Relaxed structures from a DFT study of gaseous WMe3; name: trimethyltungsten

They can include metastable forms and fragments. An ion may have rearranged or come apart. Learned potentials proposed many of the starting structures.

The neutral form of WMe3 (3 C, 9 H and 1 W atoms, quartet), relaxed in ωB97X-D3(BJ):
13
pbc="F F F"
W -0.148 0.103 -0.36
C -1.868 -0.697 0.557
H -1.701 -1.06 1.587
H -2.257 -1.542 -0.046
H -2.667 0.07 0.588
C 0.516 1.971 0.353
H -0.333 2.683 0.388
H 1.263 2.396 -0.346
H 0.972 1.933 1.359
C 1.347 -1.272 -0.921
H 1.905 -1.703 -0.071
H 0.895 -2.105 -1.494
H 2.076 -0.778 -1.594

The cation of WMe3 (3 C, 9 H and 1 W atoms, charge +1, triplet), relaxed in ωB97X-D3(BJ):
13
pbc="F F F"
W -0.166 0.055 -0.452
C -1.702 -0.624 0.71
H -1.472 -0.492 1.784
H -1.78 -1.713 0.516
H -2.665 -0.136 0.473
C 0.385 1.892 0.252
H -0.322 2.69 -0.038
H 1.383 2.103 -0.182
H 0.497 1.874 1.353
C 1.299 -1.247 -0.935
H 1.189 -2.29 -0.595
H 1.01 -1.214 -2.029
H 2.341 -0.898 -0.857

The anion of WMe3 (3 C, 9 H and 1 W atoms, charge -1, triplet), relaxed in ωB97X-D3(BJ):
13
pbc="F F F"
W -0.129 0.089 -0.315
C -1.878 -0.717 0.588
H -1.769 -1.098 1.623
H -2.254 -1.543 -0.054
H -2.667 0.067 0.582
C 0.52 1.996 0.37
H -0.353 2.684 0.369
H 1.242 2.407 -0.369
H 0.989 2.024 1.373
C 1.374 -1.289 -0.922
H 1.977 -1.75 -0.115
H 0.887 -2.1 -1.506
H 2.061 -0.768 -1.624
